Relaxed surfaces of Sc4Ti7Nb4Sb4Ga4GeO48 (Cm)

Miller indices refer to the conventional cell with roughly a = 13.2 Å, b = 13.1 Å, c = 9.1 Å, beta = 90.0°. A slab's termination, or an adsorbate's site, needn't be the most stable one. Unless it was free, the lattice is the bulk crystal's, which may come from another functional.

A (010) slab (8 Ga, 2 Ge, 8 Nb, 96 O, 8 Sb, 8 Sc and 14 Ti atoms), relaxed in r2SCAN with the first 60 atoms held:
144
Lattice="9.097 0 0 0.0086 13.2203 0 0 0 27.4606" pbc="T T F"
Nb 6.038 0.035 12.114
O 3.044 1.997 12.114
O 6.112 2.036 12.114
O 9.034 2.08 12.114
Sb 1.536 3.3 12.114
Ga 4.561 3.305 12.114
Ge 7.55 3.306 12.114
O 9.038 4.524 12.114
O 3.044 4.603 12.114
O 6.114 4.564 12.114
Ti 3.058 6.598 12.114
Nb 6.042 6.575 12.114
Sc 9.099 6.614 12.114
O 3.064 8.603 12.114
O 6.078 8.613 12.114
O 9.101 8.681 12.114
Sb 1.563 9.909 12.114
Ga 4.562 9.911 12.114
Ti 7.507 9.921 12.114
O 9.101 11.142 12.114
O 3.064 11.215 12.114
O 6.077 11.204 12.114
Ti 3.062 13.219 12.114
Sc 9.103 13.213 12.114
O 1.614 0 13.413
O 4.531 0.006 13.389
O 1.619 6.593 13.414
O 4.535 6.588 13.389
O 7.478 6.602 13.442
O 7.482 13.206 13.441
O 7.479 3.298 14.019
O 1.615 3.299 14.09
O 4.528 3.302 14.11
O 1.625 9.909 14.1
O 4.543 9.91 14.135
O 7.478 9.913 14.093
Sb 1.56 0.005 15.398
O 0.004 1.219 15.401
O 3.062 1.301 15.401
O 6.063 1.276 15.394
Nb 6.046 3.235 15.373
Sc 0.01 3.27 15.389
Ti 3.065 3.305 15.402
O 3.053 5.3 15.402
O 6.066 5.31 15.394
O 0.005 5.364 15.401
Ti 7.527 6.516 15.397
Sb 1.564 6.615 15.398
Ga 4.554 6.592 15.398
O 0.008 7.829 15.395
O 3.066 7.911 15.395
O 6.067 7.886 15.402
Nb 6.05 9.846 15.422
Sc 0.015 9.88 15.407
Ti 3.07 9.915 15.394
O 3.057 11.91 15.394
O 6.07 11.92 15.401
O 0.009 11.974 15.395
Ti 7.531 13.127 15.399
Ga 4.558 13.202 15.398
O 1.641 3.3 7.599
O 4.526 3.299 7.597
O 7.462 3.297 7.605
O 1.639 9.911 7.588
O 4.514 9.909 7.567
O 7.464 9.907 7.578
O 0.002 1.188 8.625
O 3.049 1.227 8.632
O 0.007 5.413 8.618
O 3.053 5.372 8.633
O 0.008 7.801 8.637
O 3.052 7.838 8.637
O 0.012 12.021 8.631
O 3.055 11.981 8.638
O 6.052 1.206 8.668
Ti 2.997 3.301 8.673
Nb 6.014 3.302 8.731
Sc 9.096 3.301 8.749
O 6.058 5.395 8.662
O 6.056 7.816 8.659
Ti 2.989 9.91 8.67
Nb 6.001 9.912 8.688
Sc 9.094 9.911 8.736
O 6.062 12.005 8.654
Ti 7.483 0 8.925
Sb 1.546 6.604 8.879
Ga 4.547 6.604 8.936
Ti 7.488 6.607 8.926
Sb 1.55 13.216 8.88
Ga 4.551 13.213 8.936
O 4.586 9.91 10.149
O 1.588 3.302 10.16
O 4.572 3.301 10.167
O 7.502 3.301 10.235
O 1.602 9.912 10.15
O 7.49 9.912 10.208
O 7.506 6.604 10.733
O 7.509 13.215 10.734
O 1.596 0.008 10.798
O 4.525 0.011 10.83
O 1.601 6.593 10.798
O 4.529 6.585 10.83
O 1.605 3.299 16.711
O 4.533 3.299 16.669
O 1.602 9.91 16.726
O 4.524 9.913 16.703
O 7.5 3.302 16.754
O 7.519 9.909 16.779
O 7.486 6.584 17.305
O 7.49 13.215 17.305
O 1.596 6.607 17.363
O 4.575 6.609 17.367
O 1.601 13.202 17.362
O 4.58 13.205 17.368
Sb 1.544 3.299 18.627
Ga 4.545 3.3 18.563
Ti 7.474 3.299 18.569
Sb 1.526 9.91 18.629
Ga 4.584 9.911 18.587
Ge 7.528 9.909 18.565
Sc 9.083 0.007 18.775
O 6.052 2.084 18.834
O 6.052 4.512 18.843
Ti 2.992 6.609 18.838
Nb 6.015 6.621 18.82
Sc 9.087 6.591 18.775
O 6.131 8.713 18.843
Ti 2.996 13.208 18.838
Nb 6.019 13.195 18.821
O 0.002 2.107 18.868
O 3.049 2.063 18.879
O 0.004 4.49 18.874
O 3.049 4.534 18.881
O 3.041 8.682 18.886
O 9.017 8.723 18.852
O 3.042 11.136 18.89
O 6.134 11.102 18.854
O 9.018 11.095 18.855
O 7.461 0.036 19.939
O 1.629 6.633 19.915
O 4.519 6.637 19.936
O 7.464 6.566 19.94
O 1.633 13.189 19.915
O 4.523 13.18 19.937

A (110) slab (8 Ga, 2 Ge, 8 Nb, 96 O, 8 Sb, 8 Sc and 14 Ti atoms), relaxed in r2SCAN with the first 73 atoms held:
144
Lattice="9.097 0 0 0.0043 9.3189 0 0 0 33.0694" pbc="T T F"
O 7.479 8.312 11.678
O 3.049 1.389 12.108
O 6.062 1.39 12.12
O 3.044 6.046 12.112
O 6.112 6.074 12.14
O 0 1.433 12.154
O 9.034 6.105 12.17
Ti 7.523 2.248 12.969
Sb 1.56 2.319 13.038
Ga 4.549 2.302 13.021
Sb 1.536 6.971 13.031
Ga 4.561 6.975 13.034
Ge 7.55 6.975 13.035
O 0.004 3.178 13.895
O 6.063 3.223 13.931
O 9.038 7.839 13.894
O 3.044 7.895 13.949
O 6.114 7.867 13.921
O 3.062 3.236 13.953
O 1.614 0.905 14.43
O 4.531 0.884 14.443
O 7.474 0.931 14.416
O 1.615 5.577 14.432
O 4.528 5.565 14.449
O 7.479 5.627 14.381
Sc 0.01 4.641 15.333
Nb 6.046 4.627 15.297
Nb 6.042 9.294 15.339
Sc 9.095 0.003 15.367
Ti 3.065 4.656 15.367
Ti 3.058 9.311 15.356
O 1.621 3.741 16.28
O 7.474 3.738 16.288
O 4.539 3.765 16.256
O 1.619 8.391 16.274
O 4.535 8.404 16.253
O 7.478 8.377 16.301
O 3.06 1.414 16.769
O 6.074 1.421 16.776
O 9.097 1.469 16.823
O 0.005 6.118 16.817
O 3.053 6.072 16.773
O 6.066 6.084 16.774
Ti 7.527 6.938 17.627
Sb 1.558 2.34 17.689
Ga 4.557 2.341 17.69
Ti 7.502 2.348 17.697
Sb 1.564 7.007 17.697
Ga 4.554 6.991 17.68
O 9.097 3.215 18.558
O 3.06 3.266 18.609
O 6.073 3.258 18.602
O 0.008 7.87 18.551
O 3.066 7.929 18.608
O 6.067 7.906 18.596
O 1.621 0.94 19.099
O 4.539 0.916 19.123
O 7.474 0.948 19.096
O 1.618 5.605 19.101
O 4.535 5.592 19.122
O 7.477 5.614 19.071
Ti 3.065 0.032 20.02
Sc 0.002 4.684 20.018
Ti 3.058 4.688 20.022
Nb 6.042 4.714 20.048
Sc 0.015 9.317 20.005
Nb 6.05 9.281 19.991
O 1.618 3.773 20.945
O 4.535 3.794 20.932
O 1.619 8.422 20.947
O 4.532 8.439 20.935
O 7.477 3.743 20.955
O 7.483 8.371 20.996
O 3.05 1.735 7.347
O 3.036 6.379 7.322
O 9.096 1.526 7.432
O 6.082 1.665 7.431
O 0.012 6.188 7.396
O 6.074 6.335 7.394
Ti 7.533 2.072 8.327
Ti 7.543 6.725 8.279
Ga 4.553 2.231 8.424
Sb 1.544 2.263 8.4
Sb 1.545 6.92 8.386
Ga 4.541 6.863 8.382
O 0.052 3.342 9.085
O 0.046 7.997 9.065
O 6.046 3.331 9.232
O 3.034 8.023 9.223
O 6.051 7.978 9.208
O 3.03 3.361 9.252
O 7.493 5.598 9.735
O 4.524 0.911 9.833
O 7.488 0.914 9.78
O 1.598 0.952 9.829
O 1.598 5.629 9.827
O 4.515 5.596 9.824
Nb 6.017 4.594 10.703
Sc 9.093 4.613 10.699
Ti 3.043 4.658 10.707
Sc 0.008 9.239 10.699
Nb 6.024 9.178 10.678
Ti 3.053 9.313 10.692
O 1.611 3.711 11.612
O 4.521 3.739 11.597
O 7.478 3.684 11.603
O 1.616 8.354 11.607
O 4.517 8.375 11.592
O 3.043 1.44 21.444
O 6.076 1.436 21.442
O 3.033 6.102 21.434
O 6.118 6.145 21.446
O 0.009 1.497 21.478
O 9.043 6.192 21.474
Ti 7.552 2.268 22.327
Sb 1.524 7.045 22.349
Ga 4.56 6.977 22.334
Ge 7.573 7.02 22.348
Ga 4.563 2.303 22.355
Sb 1.55 2.392 22.369
O 0.018 3.324 23.217
O 6.069 3.333 23.209
O 3.067 3.352 23.229
O 3.042 8.02 23.212
O 6.124 7.984 23.192
O 9.045 7.991 23.198
O 7.518 5.83 23.727
O 1.586 1.114 23.828
O 7.486 1.153 23.797
O 1.59 5.798 23.815
O 4.565 5.827 23.837
O 4.57 1.125 23.863
Ti 3.036 4.609 24.62
Nb 6.033 4.625 24.558
Ti 3.019 9.243 24.614
Nb 6.016 9.225 24.603
Sc 0.01 0.033 24.718
Sc 0.023 4.714 24.686
O 1.686 4.12 25.626
O 4.546 4.084 25.589
O 1.67 8.731 25.621
O 4.528 8.664 25.591
O 7.431 4.251 25.693
O 7.426 8.849 25.723

A (100) slab (8 Ga, 2 Ge, 8 Nb, 96 O, 8 Sb, 8 Sc and 14 Ti atoms), relaxed in r2SCAN with the first 60 atoms held:
144
Lattice="9.097 0 0 0 13.1374 0 0 0 27.4245" pbc="T T F"
Sc 0.006 3.275 12.03
Nb 6.042 3.26 11.995
Sc 0.006 9.862 12.03
Nb 6.042 9.878 11.995
Sb 1.532 0 12.06
Ga 4.557 0 12.065
Ge 7.545 0 12.065
O 7.474 1.905 12.058
O 1.61 1.976 12.059
O 4.524 1.997 12.062
Ti 3.061 3.289 12.065
O 4.535 4.547 12.059
O 1.617 4.582 12.059
O 7.469 4.59 12.063
Sb 1.554 6.569 12.059
Ga 4.553 6.569 12.06
Ti 7.498 6.569 12.07
O 7.469 8.548 12.063
O 1.617 8.555 12.059
O 4.535 8.59 12.059
Ti 3.061 9.849 12.065
O 4.524 11.141 12.062
O 1.61 11.161 12.059
O 7.474 11.232 12.058
O 6.109 0 13.324
O 9.033 0 13.284
O 9.093 6.569 13.292
O 3.04 0 13.363
O 3.055 6.569 13.364
O 6.068 6.569 13.353
O 0 3.288 14.124
O 3.049 3.288 14.06
O 6.062 3.281 14.069
O 0 9.85 14.124
O 3.049 9.849 14.06
O 6.062 9.856 14.069
Nb 6.038 0 15.335
O 4.531 1.276 15.348
Ti 7.523 3.283 15.276
Ti 7.523 9.854 15.276
O 4.531 11.862 15.348
Ti 3.054 0 15.358
Sc 9.095 0 15.374
O 1.614 1.3 15.353
O 7.474 1.328 15.362
Sb 1.56 3.284 15.375
Ga 4.549 3.284 15.352
O 7.473 5.241 15.356
O 1.614 5.269 15.37
O 4.531 5.293 15.376
Ti 3.054 6.569 15.368
Nb 6.038 6.569 15.405
Sc 9.095 6.569 15.363
O 4.531 7.844 15.376
O 1.614 7.868 15.37
O 7.473 7.896 15.356
Sb 1.56 9.853 15.375
Ga 4.549 9.853 15.352
O 1.614 11.837 15.353
O 7.474 11.809 15.362
O 3.039 3.271 7.471
O 6.068 3.28 7.471
O 9.088 3.278 7.45
O 3.039 9.866 7.471
O 6.068 9.857 7.471
O 9.088 9.859 7.45
Ti 7.522 3.286 8.428
Ti 7.522 9.851 8.428
O 1.622 1.235 8.64
O 4.533 1.224 8.63
O 7.444 1.256 8.572
Ga 4.534 3.28 8.597
O 1.632 5.332 8.614
O 4.528 5.343 8.593
O 7.446 5.311 8.566
O 1.632 7.806 8.614
O 4.528 7.795 8.593
O 7.446 7.826 8.566
Ga 4.534 9.857 8.597
O 1.622 11.902 8.64
O 4.533 11.914 8.63
O 7.444 11.881 8.572
Sb 1.559 3.284 8.665
Sb 1.559 9.853 8.665
Sc 9.088 0 8.787
Sc 0.004 6.569 8.789
Ti 3.04 0 8.913
Nb 6.039 0 8.935
Ti 3.042 6.569 8.899
Nb 6.03 6.569 8.897
O 0.061 3.292 9.967
O 0.061 9.845 9.967
O 3.036 3.287 10.095
O 6.042 3.282 10.07
O 3.036 9.85 10.095
O 6.042 9.855 10.07
O 3.056 0 10.749
O 3.071 6.569 10.742
O 6.095 0 10.804
O 9.03 0 10.8
O 0.012 6.569 10.783
O 6.024 6.569 10.76
O 0.029 3.276 16.628
O 6.044 3.284 16.628
O 0.029 9.861 16.628
O 6.044 9.853 16.628
O 3.084 3.284 16.667
O 3.084 9.854 16.667
O 3.044 0 17.292
O 6.068 0 17.311
O 2.968 6.569 17.289
O 6.107 6.569 17.33
O 0.088 0 17.432
O 9.055 6.569 17.469
Ti 3.082 3.283 18.514
Nb 6.074 3.322 18.483
Nb 6.074 9.816 18.483
Ti 3.082 9.854 18.514
Sc 0.036 3.287 18.623
Sc 0.036 9.851 18.623
Sb 1.583 0 18.746
O 7.509 4.598 18.736
O 7.509 8.54 18.736
Ga 4.579 0 18.756
O 1.669 2.051 18.791
O 4.566 2.072 18.766
O 1.662 4.529 18.781
O 4.562 4.521 18.831
Sb 1.586 6.569 18.769
O 1.662 8.608 18.781
O 4.562 8.616 18.831
O 1.669 11.087 18.791
O 4.566 11.065 18.766
O 7.467 2.061 18.871
Ge 7.635 6.569 18.851
O 7.467 11.077 18.871
Ti 7.533 0 18.952
Ga 4.664 6.569 18.981
O 0.009 0 19.94
O 3.091 0 19.903
O 6.092 0 19.914
O 0.015 6.569 19.941
O 6.235 6.569 19.928
O 3.085 6.569 19.952
